Relaxed structures from a DFT study of SiH2 adsorbed on fluorinated α-Al2O3(0001), with 15.3 bridging F per nm²

They can include metastable forms and reference structures, such as a clean host or a free molecule. Learned potentials proposed many of the starting structures, and made any amorphous part.

A slab (Al42F42H2O42Si), relaxed in r2SCAN+rVV10 with the first 28 atoms held:
129
Lattice="12.5758 0 0 -6.2879 10.891 0 0 0 23" pbc="T T F"
F 10.91 0.639 5
F 1.387 1.123 5.001
F 3.873 1.349 5.001
F 6.419 2.195 5.001
F 9.472 2.679 5
F -0.618 2.905 5
F 1.928 3.751 5
F 4.981 4.235 5
F 7.466 4.461 5
F -2.563 5.307 5
F 0.489 5.791 5
F 2.975 6.017 5
F 5.521 6.863 5
F -4.002 7.347 5
F -1.516 7.573 5
F 1.03 8.419 5.001
F 4.082 8.903 5
F 6.568 9.129 5
F -3.462 9.975 5
F -0.409 10.459 5
F 2.077 10.684 5
Al 5.391 1.038 5.824
Al 0.899 2.593 5.824
Al 8.984 4.149 5.824
Al 4.492 5.705 5.824
Al 0.001 7.261 5.824
Al -4.49 8.817 5.824
Al 3.594 10.373 5.824
Al 2.696 0.519 6.153
Al 10.78 2.075 6.153
Al 6.288 3.632 6.152
Al 1.797 5.186 6.152
Al -2.694 6.742 6.152
Al 5.391 8.299 6.152
Al 0.899 9.854 6.152
O 4.281 0.076 7.066
O 6.779 0.556 7.067
O 9.603 0.923 7.068
O -0.212 1.632 7.065
O 2.287 2.112 7.066
O 5.115 2.48 7.067
O 7.872 3.189 7.066
O 10.371 3.668 7.065
O 0.622 4.035 7.065
O 3.382 4.744 7.065
O 5.88 5.224 7.065
O 8.707 5.592 7.065
O -1.11 6.299 7.066
O 1.389 6.779 7.064
O 4.215 7.148 7.065
O 6.975 7.856 7.065
O -3.102 8.335 7.065
O -0.277 8.704 7.066
O 2.482 9.413 7.068
O 4.981 9.892 7.065
O -4.767 10.259 7.065
Al 0.001 0 7.881
Al 8.084 1.559 7.88
Al 3.594 3.113 7.882
Al -0.897 4.667 7.881
Al 7.187 6.224 7.881
Al 2.696 7.778 7.88
Al -1.797 9.335 7.881
Al 5.39 1.039 8.425
Al 0.9 2.593 8.425
Al 8.985 4.152 8.425
Al 4.493 5.705 8.425
Al -0.001 7.257 8.422
Al -4.491 8.817 8.425
Al 3.594 10.373 8.427
O 11.189 0.483 9.241
O 1.113 0.961 9.24
O 3.871 1.67 9.24
O 6.699 2.035 9.247
O 9.2 2.518 9.238
O -0.62 3.225 9.24
O 2.207 3.594 9.241
O 4.706 4.073 9.241
O 7.463 4.782 9.238
O -2.284 5.151 9.241
O 0.215 5.628 9.24
O 2.973 6.336 9.241
O 5.799 6.707 9.24
O 8.3 7.185 9.241
O -1.517 7.894 9.242
O 1.308 8.257 9.235
O 3.807 8.74 9.24
O 6.565 9.448 9.24
O -3.182 9.818 9.239
O -0.68 10.299 9.243
O 8.357 0.115 9.252
Al 0.901 9.841 10.143
Al 2.695 0.52 10.162
Al 10.786 2.075 10.163
Al 6.288 3.635 10.161
Al 1.798 5.186 10.163
Al -2.693 6.743 10.163
Al 5.391 8.299 10.163
Al 0.002 0 10.477
Al 8.097 1.57 10.476
Al 3.595 3.111 10.479
Al -0.896 4.669 10.477
Al 7.188 6.226 10.476
Al 2.699 7.777 10.476
Al -1.798 9.336 10.478
F 7.05 0.411 11.335
F 9.604 1.241 11.307
F -0.481 1.47 11.308
F 2.563 1.958 11.308
F 5.113 2.796 11.308
F 7.606 3.039 11.299
F -1.926 3.513 11.308
F 0.619 4.354 11.309
F 3.11 4.582 11.309
F 6.155 5.072 11.307
F 8.703 5.91 11.308
F -1.381 6.138 11.309
F 1.666 6.626 11.308
F 4.212 7.466 11.31
F 6.703 7.695 11.308
F -2.824 8.18 11.31
F -0.275 9.028 11.306
F 2.207 9.254 11.295
F 5.259 9.737 11.308
F -4.771 10.575 11.307
F -2.28 10.808 11.302
H 7.515 1.64 13.646
Si 6.599 0.426 13.745
H 1.51 10.38 13.77

A slab (Al42F42H2O42Si), relaxed in r2SCAN+rVV10 with the first 28 atoms held:
129
Lattice="12.5758 0 0 -6.2879 10.891 0 0 0 23" pbc="T T F"
F 10.91 0.639 5
F 1.387 1.123 5.001
F 3.873 1.349 5.001
F 6.419 2.195 5.001
F 9.472 2.679 5
F -0.618 2.905 5
F 1.928 3.751 5
F 4.981 4.235 5
F 7.466 4.461 5
F -2.563 5.307 5
F 0.489 5.791 5
F 2.975 6.017 5
F 5.521 6.863 5
F -4.002 7.347 5
F -1.516 7.573 5
F 1.03 8.419 5.001
F 4.082 8.903 5
F 6.568 9.129 5
F -3.462 9.975 5
F -0.409 10.459 5
F 2.077 10.684 5
Al 5.391 1.038 5.824
Al 0.899 2.593 5.824
Al 8.984 4.149 5.824
Al 4.492 5.705 5.824
Al 0.001 7.261 5.824
Al -4.49 8.817 5.824
Al 3.594 10.373 5.824
Al 2.696 0.519 6.152
Al 10.78 2.075 6.153
Al 6.289 3.631 6.152
Al 1.797 5.186 6.152
Al -2.694 6.742 6.152
Al 5.39 8.298 6.152
Al 0.899 9.854 6.152
O 4.28 0.076 7.066
O 6.779 0.557 7.066
O 9.605 0.924 7.065
O -0.21 1.631 7.068
O 2.286 2.11 7.068
O 5.114 2.481 7.064
O 7.873 3.188 7.065
O 10.372 3.668 7.065
O 0.622 4.035 7.065
O 3.381 4.744 7.065
O 5.88 5.224 7.065
O 8.706 5.592 7.065
O -1.11 6.3 7.065
O 1.388 6.78 7.065
O 4.215 7.147 7.065
O 6.974 7.857 7.066
O -3.103 8.336 7.066
O -0.276 8.704 7.065
O 2.483 9.412 7.065
O 4.982 9.89 7.066
O -4.768 10.26 7.067
Al 8.086 1.557 7.881
Al 3.595 3.113 7.88
Al -0.897 4.668 7.881
Al 7.187 6.223 7.882
Al 2.695 7.779 7.881
Al -1.794 9.335 7.881
Al 6.287 10.889 7.88
Al 5.395 1.038 8.423
Al 0.899 2.593 8.427
Al 8.983 4.15 8.426
Al 4.491 5.706 8.425
Al 0 7.261 8.426
Al -4.492 8.816 8.425
Al 3.591 10.372 8.425
O 8.361 0.113 9.241
O 11.187 0.485 9.239
O 3.874 1.672 9.234
O 6.698 2.039 9.241
O 9.196 2.518 9.241
O -0.621 3.224 9.242
O 2.206 3.594 9.241
O 4.705 4.074 9.241
O 7.463 4.781 9.241
O -2.286 5.15 9.24
O 0.214 5.629 9.24
O 2.97 6.336 9.24
O 5.798 6.707 9.241
O 8.298 7.185 9.24
O -1.521 7.894 9.239
O 1.306 8.262 9.241
O 3.806 8.739 9.238
O 6.567 9.451 9.247
O -3.188 9.82 9.243
O -0.686 10.297 9.242
O 1.114 0.957 9.253
Al 2.707 0.527 10.141
Al 10.777 2.079 10.164
Al 6.289 3.632 10.163
Al 1.796 5.187 10.163
Al -2.695 6.742 10.162
Al 5.387 8.295 10.161
Al 0.899 9.854 10.164
Al 12.559 0.002 10.476
Al 8.084 1.557 10.477
Al 3.594 3.116 10.476
Al -0.898 4.669 10.478
Al 7.187 6.225 10.478
Al 2.694 7.779 10.477
Al -1.795 9.333 10.479
F 7.054 0.402 11.309
F 9.6 1.243 11.308
F -0.486 1.471 11.308
F 2.563 1.951 11.297
F 5.108 2.797 11.308
F 7.599 3.026 11.309
F -1.929 3.515 11.309
F 0.617 4.353 11.308
F 3.107 4.581 11.31
F 6.156 5.07 11.309
F 8.701 5.909 11.308
F -1.383 6.139 11.307
F 1.664 6.625 11.309
F 4.209 7.462 11.307
F 6.701 7.697 11.308
F -2.831 8.18 11.303
F -0.281 9.023 11.31
F 2.21 9.249 11.308
F 5.242 9.735 11.297
F -4.777 10.569 11.335
F -2.288 10.809 11.302
H 6.537 10.098 13.636
H 1.637 0.879 13.758
Si -4.529 10.253 13.758

A slab (Al42F42H2O42Si), relaxed in r2SCAN+rVV10 with the first 28 atoms held:
129
Lattice="12.5758 0 0 -6.2879 10.891 0 0 0 23" pbc="T T F"
F 10.91 0.639 5
F 1.387 1.123 5.001
F 3.873 1.349 5.001
F 6.419 2.195 5.001
F 9.472 2.679 5
F -0.618 2.905 5
F 1.928 3.751 5
F 4.981 4.235 5
F 7.466 4.461 5
F -2.563 5.307 5
F 0.489 5.791 5
F 2.975 6.017 5
F 5.521 6.863 5
F -4.002 7.347 5
F -1.516 7.573 5
F 1.03 8.419 5.001
F 4.082 8.903 5
F 6.568 9.129 5
F -3.462 9.975 5
F -0.409 10.459 5
F 2.077 10.684 5
Al 5.391 1.038 5.824
Al 0.899 2.593 5.824
Al 8.984 4.149 5.824
Al 4.492 5.705 5.824
Al 0.001 7.261 5.824
Al -4.49 8.817 5.824
Al 3.594 10.373 5.824
Al 2.696 0.518 6.153
Al 10.78 2.074 6.152
Al 6.29 3.631 6.152
Al 1.797 5.187 6.152
Al -2.694 6.742 6.152
Al 5.391 8.298 6.152
Al 0.899 9.854 6.152
O 4.28 0.076 7.066
O 6.778 0.556 7.065
O 9.605 0.924 7.065
O -0.211 1.632 7.066
O 2.287 2.114 7.068
O 5.114 2.481 7.066
O 7.873 3.188 7.065
O 10.372 3.668 7.065
O 0.624 4.036 7.068
O 3.381 4.743 7.067
O 5.879 5.223 7.067
O 8.706 5.591 7.065
O -1.11 6.3 7.064
O 1.389 6.78 7.066
O 4.215 7.146 7.066
O 6.975 7.855 7.065
O -3.103 8.335 7.065
O -0.277 8.703 7.066
O 2.483 9.412 7.065
O 4.981 9.891 7.065
O -4.768 10.259 7.066
Al 0.001 0 7.882
Al 8.086 1.556 7.882
Al 3.597 3.112 7.88
Al -0.899 4.668 7.88
Al 7.188 6.224 7.882
Al 2.696 7.781 7.881
Al -1.797 9.335 7.882
Al 5.392 1.035 8.425
Al 0.9 2.593 8.428
Al 8.983 4.148 8.426
Al 4.494 5.705 8.425
Al -0.002 7.264 8.423
Al -4.491 8.816 8.426
Al 3.594 10.372 8.426
O 8.362 0.111 9.241
O 11.189 0.482 9.241
O 1.113 0.961 9.242
O 3.869 1.666 9.239
O 6.699 2.038 9.239
O 9.198 2.516 9.241
O -0.621 3.225 9.241
O 4.702 4.073 9.247
O 7.463 4.78 9.241
O -2.286 5.149 9.241
O 0.21 5.631 9.235
O 2.972 6.331 9.243
O 5.799 6.705 9.241
O 8.298 7.184 9.241
O -1.521 7.892 9.241
O 1.308 8.259 9.242
O 3.806 8.739 9.239
O 6.565 9.448 9.24
O -3.184 9.816 9.241
O -0.684 10.295 9.241
O 2.209 3.597 9.253
Al 1.784 5.192 10.143
Al 2.693 0.514 10.164
Al 10.78 2.073 10.163
Al 6.293 3.629 10.162
Al -2.695 6.742 10.163
Al 5.392 8.298 10.163
Al 0.899 9.853 10.164
Al 0 -0.001 10.478
Al 8.086 1.554 10.477
Al 3.6 3.095 10.477
Al -0.901 4.666 10.476
Al 7.186 6.223 10.479
Al 2.697 7.781 10.479
Al -1.796 9.334 10.478
F 7.056 0.401 11.309
F 9.601 1.24 11.309
F -0.484 1.469 11.309
F 2.562 1.954 11.308
F 5.118 2.785 11.299
F 7.604 3.025 11.308
F -1.927 3.511 11.31
F 0.623 4.354 11.296
F 3.118 4.58 11.336
F 6.154 5.066 11.309
F 8.702 5.908 11.309
F -1.382 6.136 11.308
F 1.668 6.616 11.306
F 4.214 7.462 11.302
F 6.703 7.693 11.308
F -2.825 8.179 11.31
F -0.281 9.02 11.309
F 2.209 9.247 11.311
F 5.257 9.735 11.308
F -4.773 10.574 11.309
F -2.282 10.803 11.309
H 3.983 3.595 13.652
H 1.938 4.324 13.774
Si 3.319 4.963 13.755

A slab (Al42F42H2O42Si), relaxed in r2SCAN+rVV10 with the first 28 atoms held:
129
Lattice="12.5758 0 0 -6.2879 10.891 0 0 0 23" pbc="T T F"
F 10.91 0.639 5
F 1.387 1.123 5.001
F 3.873 1.349 5.001
F 6.419 2.195 5.001
F 9.472 2.679 5
F -0.618 2.905 5
F 1.928 3.751 5
F 4.981 4.235 5
F 7.466 4.461 5
F -2.563 5.307 5
F 0.489 5.791 5
F 2.975 6.017 5
F 5.521 6.863 5
F -4.002 7.347 5
F -1.516 7.573 5
F 1.03 8.419 5.001
F 4.082 8.903 5
F 6.568 9.129 5
F -3.462 9.975 5
F -0.409 10.459 5
F 2.077 10.684 5
Al 5.391 1.038 5.824
Al 0.899 2.593 5.824
Al 8.984 4.149 5.824
Al 4.492 5.705 5.824
Al 0.001 7.261 5.824
Al -4.49 8.817 5.824
Al 3.594 10.373 5.824
Al 2.696 0.519 6.152
Al 10.78 2.075 6.153
Al 6.289 3.631 6.152
Al 1.797 5.186 6.152
Al -2.694 6.742 6.152
Al 5.39 8.298 6.152
Al 0.899 9.854 6.152
O 4.28 0.076 7.066
O 6.779 0.557 7.066
O 9.605 0.924 7.065
O -0.21 1.631 7.068
O 2.286 2.11 7.068
O 5.114 2.481 7.064
O 7.873 3.188 7.065
O 10.372 3.668 7.065
O 0.622 4.035 7.065
O 3.381 4.744 7.065
O 5.88 5.224 7.066
O 8.706 5.592 7.065
O -1.11 6.3 7.065
O 1.388 6.78 7.065
O 4.215 7.147 7.065
O 6.974 7.857 7.066
O -3.103 8.336 7.066
O -0.276 8.704 7.065
O 2.483 9.412 7.065
O 4.982 9.89 7.066
O -4.768 10.26 7.067
Al 8.086 1.557 7.882
Al 3.595 3.113 7.88
Al -0.897 4.668 7.881
Al 7.187 6.223 7.882
Al 2.695 7.779 7.881
Al -1.794 9.335 7.881
Al 6.287 10.889 7.88
Al 5.395 1.038 8.423
Al 0.899 2.593 8.428
Al 8.983 4.15 8.426
Al 4.492 5.706 8.425
Al 0.001 7.261 8.426
Al -4.492 8.816 8.425
Al 3.591 10.372 8.425
O 8.36 0.113 9.241
O 11.187 0.485 9.239
O 3.874 1.672 9.235
O 6.697 2.04 9.241
O 9.196 2.518 9.241
O -0.621 3.224 9.241
O 2.206 3.594 9.241
O 4.705 4.074 9.241
O 7.463 4.781 9.241
O -2.285 5.15 9.24
O 0.214 5.629 9.24
O 2.97 6.336 9.24
O 5.798 6.707 9.241
O 8.298 7.185 9.24
O -1.52 7.894 9.239
O 1.306 8.262 9.241
O 3.806 8.739 9.239
O 6.567 9.451 9.247
O -3.188 9.82 9.243
O -0.686 10.297 9.242
O 1.113 0.956 9.253
Al 2.707 0.527 10.143
Al 10.777 2.079 10.164
Al 6.289 3.632 10.163
Al 1.796 5.187 10.163
Al -2.695 6.741 10.162
Al 5.387 8.295 10.161
Al 0.898 9.854 10.164
Al 12.559 0.003 10.477
Al 8.084 1.557 10.477
Al 3.594 3.116 10.477
Al -0.898 4.669 10.478
Al 7.187 6.225 10.479
Al 2.694 7.779 10.477
Al -1.795 9.333 10.479
F 7.054 0.402 11.309
F 9.599 1.243 11.308
F -0.486 1.472 11.308
F 2.562 1.952 11.296
F 5.108 2.797 11.308
F 7.599 3.026 11.309
F -1.929 3.516 11.309
F 0.617 4.353 11.308
F 3.107 4.581 11.31
F 6.156 5.07 11.309
F 8.702 5.908 11.308
F -1.382 6.139 11.307
F 1.664 6.625 11.309
F 4.209 7.462 11.307
F 6.701 7.697 11.309
F -2.83 8.179 11.302
F -0.282 9.023 11.311
F 2.21 9.249 11.309
F 5.243 9.735 11.299
F -4.778 10.569 11.336
F -2.29 10.807 11.306
H 6.513 10.291 13.648
H 1.868 0.82 13.775
Si -4.546 10.194 13.752
